Relaxed point defects in AgLa3SnSe7 (P63)

Each is one defect in a periodic cell, named by the atoms that it adds and removes. Nearby atoms may have rearranged, and its site needn't be the most stable one. Unless it was free, the lattice is the bulk crystal's, which may come from another functional.

Se in place of one La atom (Ag4La11Se29Sn4, charge +1), loosely relaxed in r2SCAN+rVV10:
48
Lattice="10.839 0 0 5.4195 9.3868 0 0 0 12.5209" pbc="T T T"
Ag 10.81 0.021 0.069
Se 5.171 0.752 1.105
Se 7.522 3.963 1.064
Se 3.713 4.565 1.167
Se 10.788 6.245 1.569
Sn 5.346 2.975 2.289
Se 9.558 3.699 2.457
La 8.578 8.173 2.703
La 13.623 7.136 2.758
Se 8.595 1.368 2.944
Se 2.174 1.536 2.904
Se 5.764 6.984 2.88
Ag 10.821 0.156 3.148
Se 12.62 4.681 4.157
Se 11.271 8.587 4.238
Se 8.727 5.383 4.265
Se 5.471 3.094 4.747
Sn 11.012 6.245 5.292
La 2.681 2.026 5.833
La 5.815 5.98 5.879
La 7.773 1.305 5.956
Se 14.244 7.806 5.97
Se 7.829 8.23 5.961
Se 10.57 2.447 6.16
Ag 5.491 9.308 6.276
Se 5.128 0.806 7.434
Se 3.561 4.502 7.431
Se 7.568 4.018 7.469
Se 10.834 6.225 7.776
Sn 5.423 3.108 8.507
La 13.55 7.261 8.945
La 10.402 3.327 9.037
La 8.575 8.105 8.97
Se 8.5 0.938 9.118
Se 5.72 6.87 9.104
Se 2.087 1.534 9.219
Ag 0.036 0.014 9.425
Se 8.69 5.404 10.546
Se 11.155 8.548 10.532
Se 12.696 4.842 10.592
Se 5.428 3.197 11.025
Sn 10.836 6.258 11.602
La 7.698 1.211 12.013
La 5.86 6.169 12.056
La 2.621 2.122 12.198
Se 10.444 2.521 12.303
Se 14.2 7.832 12.335
Se 7.749 8.448 12.254

Se in place of one La atom (Ag4La11Se29Sn4, charge +3), loosely relaxed in r2SCAN+rVV10:
48
Lattice="10.839 0 0 5.4195 9.3868 0 0 0 12.5209" pbc="T T T"
Se 5.008 0.857 1.151
Se 7.635 3.937 1.289
Se 3.548 4.576 1.263
Se 10.82 6.15 1.727
Sn 5.419 3.14 2.217
La 13.581 7.291 2.637
La 8.561 8.183 2.655
Ag 10.754 0.154 2.814
Se 8.413 1.041 2.756
Se 5.77 6.979 2.836
Se 2.032 1.597 2.898
Se 10.507 3.818 3.714
Se 11.201 8.839 4.155
Se 12.56 4.884 4.497
Se 8.932 5.646 4.582
Se 5.396 3.163 4.715
Sn 11.08 6.771 5.605
Ag 5.414 9.269 5.729
La 7.615 1.28 5.858
La 2.807 1.949 5.885
Se 10.5 2.469 5.872
Se 14.14 7.72 5.92
Se 7.801 8.22 5.913
La 5.802 5.936 5.967
Se 5.117 0.75 7.471
Se 7.58 3.975 7.477
Se 3.541 4.474 7.462
Se 10.837 6.277 8.009
Sn 5.422 3.077 8.51
Se 8.472 0.893 8.966
Se 1.979 1.543 9.004
Ag 5.412 9.345 8.978
La 10.324 3.308 9.132
Se 5.776 6.822 9.11
La 13.585 7.242 9.088
La 8.559 8.113 9.115
Se 12.653 4.795 10.644
Se 8.698 5.367 10.682
Se 11.164 8.542 10.681
Se 5.363 3.105 10.992
Sn 10.851 6.229 11.749
La 7.658 1.25 12.111
La 2.561 2.159 12.147
Se 10.399 2.437 12.112
La 5.92 5.969 12.181
Se 14.241 7.761 12.214
Se 7.754 8.424 12.208
Ag 5.399 9.339 12.193

Se in place of one La atom (Ag4La11Se29Sn4, charge -1), relaxed in r2SCAN+rVV10:
48
Lattice="10.839 0 0 5.4195 9.3868 0 0 0 12.5209" pbc="T T T"
Se 5.015 0.921 1.161
Se 7.545 4.018 1.192
Se 3.531 4.64 1.17
Se 10.967 6.787 1.537
Sn 5.374 3.212 2.185
La 13.649 7.362 2.717
La 8.557 8.219 2.652
Se 8.427 0.935 2.813
Se 2.023 1.662 2.924
Se 5.819 6.921 2.895
Ag 10.828 0.108 3.056
Se 10.654 3.668 3.154
Se 8.881 5.265 4.048
Se 12.482 4.76 4.301
Se 11.154 8.616 4.275
Se 5.361 3.098 4.684
Sn 10.745 6.388 5.387
La 7.765 1.292 5.776
La 2.652 1.97 5.902
La 5.825 5.926 5.874
Se 14.177 7.712 5.952
Se 7.804 8.221 5.979
Ag 5.425 9.21 6.201
Se 10.557 2.336 6.292
Se 5.149 0.785 7.361
Se 7.576 3.974 7.423
Se 3.547 4.483 7.423
Se 10.826 6.192 7.856
Sn 5.416 3.065 8.461
La 13.566 7.286 9.003
La 8.579 8.076 9.028
Se 8.457 0.9 9.124
La 10.343 3.257 9.129
Se 5.749 6.82 9.093
Se 2.089 1.494 9.161
Ag 5.434 9.36 9.287
Se 11.161 8.556 10.505
Se 12.664 4.842 10.562
Se 8.698 5.396 10.618
Se 5.387 3.11 10.946
Sn 10.853 6.282 11.65
Se 10.418 2.494 12.15
La 5.907 6.022 12.132
La 7.681 1.241 12.173
La 2.561 2.173 12.166
Se 14.266 7.816 12.212
Se 7.766 8.433 12.233
Ag 10.835 0.007 12.384

Se in place of one La atom (Ag4La11Se29Sn4, charge -3), loosely relaxed in r2SCAN+rVV10:
48
Lattice="10.839 0 0 5.4195 9.3868 0 0 0 12.5209" pbc="T T T"
Se 7.454 4.02 0.947
Se 5.078 0.845 1.113
Se 3.557 4.567 1.133
Se 10.852 6.296 1.601
Sn 5.417 3.151 2.14
Se 8.434 0.761 2.622
La 13.613 7.214 2.71
La 8.607 8.147 2.689
Se 2.144 1.5 2.918
Se 5.802 6.889 2.863
Ag 10.861 0.109 3.005
Se 9.005 3.291 3.603
Se 12.805 4.819 4.31
Se 11.208 8.548 4.279
Se 8.726 5.51 4.45
Se 5.378 3.153 4.64
Sn 11.028 6.237 5.348
La 7.859 1.439 5.624
La 2.701 2.069 5.802
La 5.866 6.03 5.852
Se 14.28 7.893 5.991
Se 7.81 8.354 6.013
Ag 5.481 9.384 6.298
Se 10.709 2.52 6.358
Se 5.198 0.811 7.293
Se 7.574 4.02 7.439
Se 3.606 4.529 7.412
Se 10.902 6.259 7.858
Sn 5.427 3.066 8.432
La 13.589 7.333 8.96
La 8.612 8.118 8.965
Se 8.501 0.958 9.11
La 10.411 3.323 9.147
Se 5.769 6.879 9.083
Se 2.151 1.514 9.208
Ag 0.05 0.028 9.373
Se 11.167 8.576 10.529
Se 12.708 4.866 10.571
Se 8.724 5.441 10.564
Se 5.387 3.095 10.912
Sn 10.87 6.288 11.662
La 7.695 1.255 12.098
La 5.865 6.024 12.058
La 2.584 2.115 12.193
Se 10.456 2.498 12.169
Se 14.236 7.794 12.182
Se 7.752 8.399 12.24
Ag 16.235 9.38 12.441

Se in place of one La atom (Ag4La11Se29Sn4, charge +2, atomic moments summing to 0.7 μB), loosely relaxed in r2SCAN+rVV10:
48
Lattice="10.839 0 0 5.4195 9.3868 0 0 0 12.5209" pbc="T T T"
Se 5.032 0.859 1.167
Se 3.551 4.581 1.242
Se 7.615 3.991 1.286
Se 10.833 6.157 1.723
Sn 5.42 3.155 2.208
La 13.607 7.314 2.645
La 8.552 8.18 2.648
Ag 10.8 0.129 2.789
Se 8.444 1.013 2.782
Se 2.042 1.613 2.924
Se 5.78 6.944 2.865
Se 10.514 3.799 3.693
Se 11.186 8.809 4.159
Se 12.557 4.889 4.494
Se 8.917 5.616 4.558
Se 5.388 3.152 4.712
Sn 11.042 6.748 5.598
Ag 5.411 9.27 5.705
La 7.612 1.268 5.846
La 2.802 1.948 5.887
Se 10.493 2.47 5.875
Se 14.14 7.718 5.927
Se 7.795 8.217 5.924
La 5.798 5.935 5.956
Se 5.112 0.747 7.473
Se 7.565 3.972 7.468
Se 3.54 4.475 7.46
Se 10.838 6.276 8.005
Sn 5.417 3.075 8.513
Se 8.474 0.899 8.953
Se 1.975 1.543 9.006
Ag 5.413 9.343 8.982
La 10.317 3.307 9.144
Se 5.774 6.819 9.101
La 13.589 7.254 9.101
La 8.557 8.117 9.127
Se 12.664 4.797 10.619
Se 8.703 5.387 10.66
Se 11.166 8.538 10.688
Se 5.356 3.092 10.991
Sn 10.861 6.215 11.742
La 7.672 1.269 12.142
Se 10.403 2.461 12.114
La 2.548 2.157 12.172
La 5.912 5.98 12.174
Se 14.233 7.78 12.223
Se 7.752 8.434 12.217
Ag 16.229 9.354 12.203

Se in place of one La atom (Ag4La11Se29Sn4, charge -2, atomic moments summing to 0.7 μB), relaxed in r2SCAN+rVV10:
48
Lattice="10.839 0 0 5.4195 9.3868 0 0 0 12.5209" pbc="T T T"
Se 5.086 0.828 1.099
Se 7.531 3.973 1.137
Se 3.576 4.57 1.127
Se 10.852 6.291 1.602
Sn 5.375 3.111 2.162
Se 8.453 0.781 2.66
La 13.619 7.217 2.701
La 8.613 8.174 2.674
Se 2.148 1.523 2.901
Se 5.811 6.891 2.853
Ag 10.881 0.101 2.997
Se 9.093 3.333 3.609
Se 12.802 4.816 4.295
Se 11.206 8.568 4.274
Se 8.735 5.572 4.471
Se 5.392 3.147 4.655
Sn 11.072 6.27 5.344
La 7.783 1.383 5.657
La 2.699 2.077 5.801
La 5.854 6.041 5.867
Se 14.26 7.877 5.997
Se 7.794 8.368 6.014
Se 10.625 2.53 6.21
Ag 0.036 0.002 6.254
Se 5.176 0.827 7.332
Se 7.574 4.015 7.424
Se 3.612 4.527 7.429
Se 10.882 6.256 7.836
Sn 5.444 3.087 8.465
La 13.599 7.305 8.977
La 8.599 8.123 8.983
Se 8.491 0.948 9.081
Se 2.106 1.537 9.147
La 10.377 3.321 9.096
Se 5.777 6.868 9.111
Ag 0.036 0.02 9.335
Se 11.176 8.563 10.527
Se 12.685 4.848 10.559
Se 8.718 5.421 10.578
Se 5.408 3.101 10.954
Sn 10.868 6.279 11.662
La 7.717 1.232 12.095
Se 10.444 2.489 12.141
La 5.914 6.021 12.116
La 2.566 2.129 12.171
Se 14.256 7.774 12.19
Se 7.764 8.414 12.225
Ag 16.244 9.374 12.409

Se in place of one Sn atom (Ag4La12Se29Sn3, charge +2), relaxed in r2SCAN+rVV10:
48
Lattice="10.839 0 0 5.4195 9.3868 0 0 0 12.5209" pbc="T T T"
Se 5.135 0.787 1.221
Se 7.585 4.073 1.283
Se 3.536 4.525 1.266
Se 10.848 6.266 1.547
Sn 5.421 3.109 2.246
La 10.339 3.306 2.671
La 13.624 7.299 2.681
La 8.544 8.156 2.674
Se 8.452 0.937 2.89
Se 2.015 1.594 2.876
Se 5.801 6.871 2.893
Ag 10.842 0.015 3.131
Se 12.617 4.826 4.222
Se 8.77 5.433 4.263
Se 11.156 8.425 4.301
Se 5.42 3.101 4.724
Se 10.851 6.234 5.333
La 7.703 1.272 5.911
La 2.673 2.077 5.897
La 5.89 6.035 5.908
Se 10.505 2.524 5.971
Se 14.217 7.806 5.98
Se 7.775 8.423 5.964
Ag 16.241 9.365 6.223
Se 5.108 0.821 7.441
Se 7.572 3.998 7.445
Se 3.599 4.552 7.43
Se 10.816 6.28 7.734
Sn 5.423 3.121 8.505
La 10.341 3.323 8.977
La 13.626 7.292 8.97
La 8.535 8.16 8.974
Se 8.484 0.968 9.128
Se 2.017 1.576 9.12
Se 5.768 6.87 9.122
Ag 10.843 0.01 9.355
Se 12.655 4.854 10.498
Se 8.714 5.406 10.503
Se 11.138 8.552 10.495
Se 5.402 3.125 11.012
Sn 10.846 6.271 11.588
La 7.699 1.262 12.109
La 2.654 2.079 12.105
La 5.896 6.049 12.125
Se 10.487 2.518 12.244
Se 7.767 8.42 12.242
Se 14.239 7.826 12.25
Ag 16.253 9.384 12.5

Ag in place of one Se atom (Ag5La12Se27Sn4, charge +1), relaxed in r2SCAN+rVV10:
48
Lattice="10.839 0 0 5.4195 9.3868 0 0 0 12.5209" pbc="T T T"
Ag 5.461 9.373 0.016
Se 5.17 0.865 1.124
Se 3.618 4.576 1.157
Se 7.641 4.061 1.371
Se 10.837 6.234 1.601
Sn 5.398 3.132 2.234
La 10.537 3.268 2.703
La 8.692 8.282 2.655
La 13.564 7.27 2.803
Se 8.575 0.94 2.893
Se 2.095 1.567 2.887
Se 5.939 6.802 2.993
Ag 5.505 9.329 3.172
Ag 8.16 5.248 3.8
Se 11.137 8.476 4.313
Se 12.606 4.851 4.357
Se 5.475 3.216 4.719
Sn 10.44 6.082 5.165
La 7.686 1.278 5.86
La 2.686 2.104 5.893
Se 10.491 2.534 5.968
La 5.734 6.108 6.036
Se 14.189 7.864 6.02
Se 7.758 8.383 6.002
Ag 10.826 0.008 6.224
Se 5.127 0.848 7.42
Se 7.598 4.068 7.369
Se 3.569 4.528 7.498
Se 10.784 6.248 7.684
Sn 5.476 3.141 8.482
La 10.371 3.396 8.946
La 13.519 7.317 8.97
La 8.577 8.078 8.975
Se 8.489 1.005 9.139
Se 2.035 1.55 9.104
Se 5.719 6.881 9.168
Ag 10.837 0.026 9.359
Se 12.657 4.867 10.536
Se 8.68 5.351 10.591
Se 11.151 8.554 10.565
Se 5.512 3.142 10.979
Sn 10.819 6.256 11.619
La 2.729 2.119 12.044
La 7.786 1.26 12.13
La 5.94 6.055 12.146
Se 7.815 8.437 12.236
Se 10.566 2.515 12.273
Se 14.265 7.834 12.332

Ag in place of one Se atom (Ag5La12Se27Sn4, charge +3), loosely relaxed in r2SCAN+rVV10:
48
Lattice="10.839 0 0 5.4195 9.3868 0 0 0 12.5209" pbc="T T T"
Ag 5.461 9.375 0.236
Se 5.148 0.814 1.111
Se 7.546 4.002 1.109
Se 3.575 4.536 1.221
Se 10.934 6.3 1.59
Sn 5.433 3.098 2.199
La 10.299 3.377 2.402
La 13.654 7.355 2.639
La 8.517 8.168 2.571
Se 5.761 6.918 2.803
Se 8.537 1.018 2.924
Se 2.04 1.59 2.859
Ag 0.041 0.056 3.253
Se 8.626 5.449 4.168
Se 11.12 8.581 4.185
Se 5.505 3.075 4.689
Se 12 4.253 4.785
Sn 10.666 6.425 5.4
La 7.573 0.998 5.814
La 2.891 1.949 5.821
La 5.929 5.994 5.762
Se 14.18 7.646 5.83
Ag 9.738 3.517 5.893
Se 7.592 8.477 6.01
Ag 16.099 9.147 7.022
Se 5.155 0.704 7.449
Se 3.717 4.483 7.354
Se 7.757 4.025 7.455
Se 10.795 6.293 7.876
Sn 5.51 3.041 8.406
Se 8.743 0.899 8.767
La 13.623 7.231 8.886
La 8.563 8.106 9.023
Se 2.054 1.592 9.055
Se 5.783 6.841 9.094
La 10.452 3.414 9.176
Ag 5.556 9.358 9.854
Se 11.249 8.613 10.498
Se 12.795 4.869 10.552
Se 8.796 5.438 10.657
Se 5.513 3.132 10.886
Sn 10.99 6.341 11.613
La 7.688 1.248 12.043
La 2.755 2.11 12.037
Se 10.522 2.464 12.104
La 5.893 6.049 12.084
Se 14.267 7.872 12.237
Se 7.792 8.44 12.176

Ag in place of one Se atom (Ag5La12Se27Sn4, charge -1), loosely relaxed in r2SCAN+rVV10:
48
Lattice="10.839 0 0 5.4195 9.3868 0 0 0 12.5209" pbc="T T T"
Se 5.113 0.693 1.115
Se 3.603 4.588 1.141
Se 7.597 4.007 1.161
Ag 10.759 6.362 2.015
Sn 5.415 3.052 2.168
La 10.269 3.303 2.724
La 13.658 7.354 2.747
La 8.489 8.251 2.821
Se 8.452 0.988 2.882
Se 2 1.638 2.852
Se 5.759 6.909 2.885
Ag 10.83 0.054 3.11
Se 12.581 4.906 4.115
Se 8.678 5.425 4.253
Se 11.152 8.621 4.278
Se 5.383 3.155 4.683
Sn 10.815 6.318 5.325
La 7.67 1.288 5.885
La 2.7 2.085 5.865
La 5.896 6.044 5.875
Se 10.515 2.543 5.975
Se 14.213 7.836 5.999
Se 7.765 8.427 6.018
Ag 10.819 0.008 6.214
Se 3.589 4.553 7.344
Se 5.111 0.808 7.422
Se 7.586 4.029 7.396
Se 10.832 6.264 7.818
Sn 5.426 3.136 8.453
La 10.384 3.388 9.013
La 13.529 7.266 9.026
Se 8.486 0.984 9.101
Se 2.028 1.498 9.098
Se 5.742 6.842 9.113
La 8.616 8.067 9.097
Ag 16.246 9.367 9.339
Se 12.768 4.74 10.4
Se 8.729 5.367 10.57
Se 11.176 8.465 10.616
Se 5.419 3.11 10.958
Sn 10.966 6.09 11.862
La 7.65 1.239 12.059
La 2.682 2.124 12.064
La 5.954 6.01 12.082
Se 10.501 2.523 12.257
Se 14.234 7.817 12.275
Se 7.767 8.417 12.276
Ag 5.415 9.379 12.474

Ag in place of one Se atom (Ag5La12Se27Sn4, charge -3), loosely relaxed in r2SCAN+rVV10:
48
Lattice="10.839 0 0 5.4195 9.3868 0 0 0 12.5209" pbc="T T T"
Se 3.551 4.689 1.23
Se 7.58 3.95 1.275
Se 11.175 8.808 1.336
Ag 10.846 6.151 1.9
Sn 5.264 2.732 2.034
La 10.287 3.242 2.681
La 13.617 7.563 2.663
Se 2.089 1.677 2.845
Se 5.809 6.971 2.815
La 8.596 8.338 2.786
Se 8.511 1.052 3.004
Ag 0.066 0.089 3.169
Se 12.524 5.098 3.885
Se 8.849 5.544 3.962
Se 11.08 8.751 4.539
Se 5.408 3.227 4.651
Sn 10.844 6.37 5.36
La 5.773 6.015 5.801
La 2.893 2.076 5.929
Se 10.657 2.634 5.912
La 7.57 1.416 6.002
Se 14.217 7.96 5.968
Se 7.738 8.384 6.012
Ag 10.842 0.1 6.211
Se 7.722 4.175 7.166
Se 3.336 4.696 7.164
Se 5.108 1.004 7.626
Se 10.785 6.293 7.84
Sn 5.413 3.526 8.651
La 10.311 3.393 8.886
La 13.542 7.243 8.932
La 8.565 8.133 9.027
Se 8.424 1.013 9.134
Se 1.961 1.535 9.13
Se 5.717 6.832 9.132
Ag 16.187 9.376 9.3
Se 12.634 4.756 10.443
Se 8.631 5.344 10.489
Se 11.156 8.33 10.49
Se 5.326 2.821 11.371
Sn 10.793 6.052 11.788
La 7.581 1.148 12.196
La 2.574 2.259 12.152
Se 10.416 2.47 12.238
La 5.931 5.882 12.218
Se 14.324 7.781 12.151
Se 7.855 8.478 12.289
Ag 5.471 9.342 12.435

Ag in place of one Se atom (Ag5La12Se27Sn4, charge +2, atomic moments summing to 0.6 μB), relaxed in r2SCAN+rVV10:
48
Lattice="10.839 0 0 5.4195 9.3868 0 0 0 12.5209" pbc="T T T"
Se 5.092 0.801 1.16
Se 7.542 3.997 1.154
Se 3.564 4.523 1.207
Se 10.859 6.296 1.595
Sn 5.41 3.093 2.215
La 10.321 3.358 2.441
La 13.606 7.272 2.745
La 8.516 8.122 2.678
Se 8.482 0.977 2.873
Se 2.013 1.564 2.911
Se 5.763 6.904 2.894
Ag 10.826 0.058 3.335
Se 11.121 8.554 4.257
Se 8.716 5.193 4.371
Se 12.412 4.589 4.466
Se 5.457 3.148 4.703
Sn 10.767 6.326 5.396
Ag 10.334 3.063 5.728
La 7.552 1.149 5.846
La 2.871 2.027 5.853
La 5.94 6.041 5.879
Se 14.293 7.844 5.958
Se 7.701 8.462 6.009
Ag 10.771 0.302 6.306
Se 7.699 3.942 7.404
Se 3.679 4.517 7.416
Se 5.122 0.775 7.474
Se 10.841 6.215 7.87
Sn 5.518 3.104 8.48
Se 8.53 0.933 9.031
La 13.614 7.257 8.978
La 8.568 8.105 9.031
Se 2.017 1.587 9.054
Se 5.787 6.843 9.12
La 10.348 3.352 9.166
Ag 5.461 9.372 9.308
Se 11.19 8.574 10.541
Se 12.713 4.839 10.575
Se 8.721 5.41 10.628
Se 5.443 3.114 10.958
Sn 10.897 6.293 11.623
La 7.66 1.219 12.099
La 2.712 2.082 12.069
Se 10.497 2.472 12.137
La 5.884 6.032 12.12
Se 7.774 8.42 12.241
Se 14.228 7.817 12.298
Ag 5.418 9.352 12.494

Ag in place of one La atom (Ag5La11Se28Sn4, charge -2), loosely relaxed in r2SCAN+rVV10:
48
Lattice="10.839 0 0 5.4195 9.3868 0 0 0 12.5209" pbc="T T T"
Se 5.079 0.814 1.142
Se 7.529 4.016 1.171
Se 3.545 4.537 1.166
Se 10.824 6.31 1.561
Ag 11.525 3.711 1.99
Sn 5.41 3.116 2.188
Se 8.373 0.928 2.812
La 13.547 7.336 2.772
La 8.534 8.074 2.776
Se 2.123 1.485 2.935
Se 5.711 6.947 2.875
Ag 10.781 0.18 3.088
Se 8.63 5.297 4.237
Se 12.721 4.845 4.34
Se 11.11 8.495 4.343
Se 5.393 3.119 4.677
Sn 10.754 6.133 5.282
La 7.773 1.345 5.734
La 2.663 2.093 5.844
La 5.943 6.031 5.814
Se 14.24 7.871 6.027
Se 7.774 8.408 6.047
Se 10.551 2.52 6.157
Ag 5.432 9.383 6.324
Se 5.173 0.831 7.363
Se 7.587 4.011 7.443
Se 3.625 4.552 7.415
Se 10.853 6.24 7.796
Sn 5.442 3.108 8.468
La 13.586 7.333 8.967
La 8.592 8.091 8.983
La 10.392 3.342 9.058
Se 5.761 6.873 9.133
Se 8.519 0.984 9.2
Se 2.109 1.538 9.157
Ag 0.046 0.021 9.416
Se 12.695 4.876 10.548
Se 11.167 8.601 10.521
Se 8.716 5.399 10.586
Se 5.428 3.114 10.958
Sn 10.865 6.318 11.608
La 2.667 2.069 12.127
La 5.887 6.018 12.14
La 7.722 1.287 12.208
Se 10.528 2.506 12.256
Se 14.233 7.817 12.263
Se 7.768 8.384 12.273
Ag 5.415 9.373 12.5

Ag in place of one La atom (Ag5La11Se28Sn4, charge -1, atomic moments summing to 0.7 μB), loosely relaxed in r2SCAN+rVV10:
48
Lattice="10.839 0 0 5.4195 9.3868 0 0 0 12.5209" pbc="T T T"
Ag 0.016 0.01 0.02
Se 5.065 0.814 1.154
Se 7.528 4.027 1.168
Se 3.564 4.544 1.154
Se 10.833 6.252 1.567
Ag 11.544 3.75 2.102
Sn 5.421 3.122 2.193
La 13.567 7.355 2.74
Se 8.374 0.932 2.816
La 8.525 8.095 2.772
Se 2.039 1.57 2.901
Se 5.721 6.956 2.874
Ag 10.777 0.155 3.099
Se 8.614 5.307 4.192
Se 12.695 4.832 4.323
Se 11.11 8.494 4.312
Se 5.367 3.114 4.68
Sn 10.703 6.159 5.28
La 7.757 1.338 5.727
La 5.947 6.019 5.821
La 2.653 2.082 5.887
Se 14.215 7.838 6.004
Se 7.772 8.419 6.022
Se 10.544 2.496 6.151
Ag 5.41 9.356 6.314
Se 5.174 0.814 7.373
Se 7.593 3.998 7.428
Se 3.62 4.555 7.411
Se 10.861 6.224 7.783
Sn 5.447 3.1 8.456
La 10.394 3.336 9.043
La 13.592 7.334 8.968
La 8.6 8.089 8.979
Se 5.773 6.872 9.115
Se 8.533 0.987 9.233
Se 2.102 1.534 9.155
Ag 0.051 0.01 9.434
Se 12.708 4.866 10.537
Se 11.17 8.582 10.539
Se 8.717 5.388 10.574
Se 5.442 3.117 10.945
Sn 10.869 6.285 11.592
La 2.699 2.076 12.1
La 5.896 6.024 12.12
La 7.723 1.297 12.229
Se 10.56 2.545 12.348
Se 14.255 7.837 12.257
Se 7.783 8.387 12.277

Ag in place of one Sn atom (Ag5La12Se28Sn3, charge -3), relaxed in r2SCAN+rVV10:
48
Lattice="10.839 0 0 5.4195 9.3868 0 0 0 12.5209" pbc="T T T"
Se 5.123 0.828 1.106
Se 7.548 4.013 1.12
Se 3.603 4.529 1.107
Se 10.836 6.261 1.576
Sn 5.424 3.113 2.181
Se 8.526 1.045 2.848
Se 2.074 1.482 2.851
La 10.405 3.482 2.923
Se 5.672 6.867 2.851
La 13.434 7.268 2.923
La 8.653 7.997 2.945
Ag 0.005 0.007 3.073
Se 12.802 4.757 4.289
Se 8.558 5.3 4.312
Se 11.154 8.717 4.302
Se 5.404 3.115 4.669
Ag 10.845 6.256 5.173
La 7.662 1.259 5.765
La 2.677 2.13 5.77
La 5.922 6.002 5.767
Se 10.514 2.508 6.011
Se 14.229 7.839 6.017
Se 7.76 8.404 6.007
Ag 5.414 9.374 6.209
Se 5.114 0.821 7.379
Se 7.56 4.008 7.422
Se 3.602 4.542 7.398
Se 10.841 6.262 7.814
Sn 5.419 3.109 8.457
La 10.414 3.453 8.938
La 13.455 7.295 8.928
La 8.616 8.005 8.941
Se 8.502 1.01 9.139
Se 2.06 1.533 9.142
Se 5.722 6.865 9.141
Ag 0.01 0.012 9.354
Se 12.7 4.836 10.574
Se 8.688 5.358 10.6
Se 11.134 8.597 10.575
Se 5.401 3.119 10.943
Sn 10.849 6.273 11.593
La 7.722 1.29 12.124
La 2.675 2.05 12.128
La 5.865 6.057 12.133
Se 10.531 2.53 12.313
Se 14.192 7.843 12.316
Se 7.763 8.379 12.311
Ag 16.245 9.375 12.49

Ag in place of one Sn atom (Ag5La12Se28Sn3, charge -2, atomic moments summing to 0.7 μB), relaxed in r2SCAN+rVV10:
48
Lattice="10.839 0 0 5.4195 9.3868 0 0 0 12.5209" pbc="T T T"
Se 5.142 0.821 1.138
Se 3.595 4.53 1.106
Se 7.566 4.028 1.151
Se 10.834 6.256 1.585
Sn 5.424 3.124 2.188
Se 8.523 1.031 2.849
Se 2.073 1.483 2.854
La 10.427 3.442 2.902
Se 5.709 6.858 2.857
La 13.462 7.265 2.904
La 8.624 8.018 2.916
Ag 5.424 9.385 3.064
Se 12.798 4.774 4.305
Se 11.151 8.705 4.322
Se 8.573 5.26 4.356
Se 5.396 3.118 4.676
Ag 10.831 6.26 5.17
La 7.671 1.283 5.769
La 2.678 2.112 5.779
La 5.893 6.005 5.788
Se 10.517 2.507 6.004
Se 14.214 7.849 6.012
Se 7.755 8.394 5.999
Ag 5.412 9.372 6.202
Se 5.117 0.822 7.386
Se 7.56 4.019 7.429
Se 3.586 4.538 7.404
Se 10.819 6.28 7.756
Sn 5.415 3.112 8.465
La 10.399 3.422 8.933
La 13.485 7.313 8.928
La 8.589 8.038 8.944
Se 8.501 1.012 9.138
Se 2.051 1.539 9.134
Se 5.718 6.868 9.13
Ag 0.007 0.013 9.356
Se 12.675 4.854 10.541
Se 8.698 5.358 10.581
Se 11.132 8.589 10.558
Se 5.408 3.114 10.957
Sn 10.843 6.28 11.602
La 7.74 1.291 12.133
La 2.682 2.041 12.122
La 5.866 6.055 12.123
Se 10.543 2.532 12.315
Se 14.201 7.843 12.321
Se 7.767 8.377 12.309
Ag 5.413 9.375 12.489

La in place of one Se atom (Ag4La13Se27Sn4, charge +1), loosely relaxed in r2SCAN+rVV10:
48
Lattice="10.839 0 0 5.4195 9.3868 0 0 0 12.5209" pbc="T T T"
Ag 5.428 9.36 0.083
Se 5.222 0.8 1.113
Se 3.496 4.521 1.111
Se 7.541 3.998 1.296
Se 10.734 6.187 1.694
Sn 5.261 3.082 2.194
La 10.895 3.276 2.693
La 8.782 8.308 2.689
La 13.555 7.397 2.813
Se 8.699 1.141 2.994
Se 2.243 1.516 2.98
Se 5.843 6.812 2.981
Ag 5.551 9.351 3.21
La 7.829 4.963 4.138
Se 11.239 8.616 4.335
Se 12.959 4.922 4.37
Se 5.467 3.15 4.735
Sn 10.753 6.135 5.208
Se 10.64 2.442 5.885
Se 7.733 8.011 5.88
La 7.709 1.287 6.016
La 2.754 2.029 6.007
Se 14.141 7.954 6.164
Ag 5.514 9.281 6.179
La 5.286 5.903 6.373
Se 8.091 4.36 6.857
Se 5.094 0.825 7.502
Se 3.062 4.431 7.727
Se 10.945 6.402 7.744
Sn 5.452 3.302 8.41
La 10.559 3.491 8.82
La 8.556 7.943 8.875
Se 8.486 1.171 9.125
Se 1.993 1.373 9.076
La 13.432 7.399 9.12
Se 5.625 6.81 9.226
Ag 16.16 9.362 9.318
Se 8.647 5.254 10.545
Se 11.01 8.567 10.64
Se 12.628 4.913 10.661
Se 5.446 3.127 10.981
Sn 10.711 6.238 11.668
La 2.782 1.987 11.931
La 7.801 1.389 12.073
La 5.853 6.008 12.167
Se 10.639 2.507 12.305
Se 7.752 8.35 12.31
Se 14.182 7.895 12.365

La in place of one Se atom (Ag4La13Se27Sn4, charge +3), loosely relaxed in r2SCAN+rVV10:
48
Lattice="10.839 0 0 5.4195 9.3868 0 0 0 12.5209" pbc="T T T"
Ag 0.033 0.029 0.104
Se 5.169 0.8 1.055
Se 3.389 4.491 1.099
Se 7.434 4.057 1.216
Se 10.874 6.271 1.606
Sn 5.19 3.061 2.15
La 11.246 3.376 2.47
La 8.728 8.143 2.695
La 13.612 7.358 2.805
Se 8.746 1.319 2.973
Se 2.282 1.4 3.036
Se 5.943 6.766 3.043
Ag 5.511 9.33 3.264
La 8.096 4.105 4.085
Se 11.229 8.589 4.286
Se 12.919 4.949 4.426
Se 5.409 3.158 4.685
Sn 10.668 6.14 5.163
Se 10.413 2.692 5.837
La 2.658 2.106 5.959
Se 7.728 8.345 6.014
La 7.581 1.076 6.056
La 5.599 6.206 6.092
Se 14.195 7.918 6.075
Ag 10.826 0.133 6.208
Se 7.572 4.108 7.24
Se 5.039 0.862 7.47
Se 3.493 4.561 7.53
Se 10.865 6.349 7.707
Sn 5.419 3.192 8.435
La 10.397 3.485 8.912
Se 1.965 1.544 9.001
La 8.547 8.036 8.973
Se 8.456 1.081 9.107
La 13.487 7.358 9.056
Se 5.68 6.9 9.173
Ag 10.774 0.045 9.309
Se 12.662 4.898 10.547
Se 8.661 5.339 10.597
Se 11.098 8.604 10.589
Se 5.527 3.199 10.915
Sn 10.799 6.28 11.602
La 2.789 2.006 11.83
La 7.789 1.357 12.095
La 5.847 6.11 12.117
Se 10.636 2.536 12.191
Se 7.767 8.396 12.27
Se 14.228 7.915 12.386
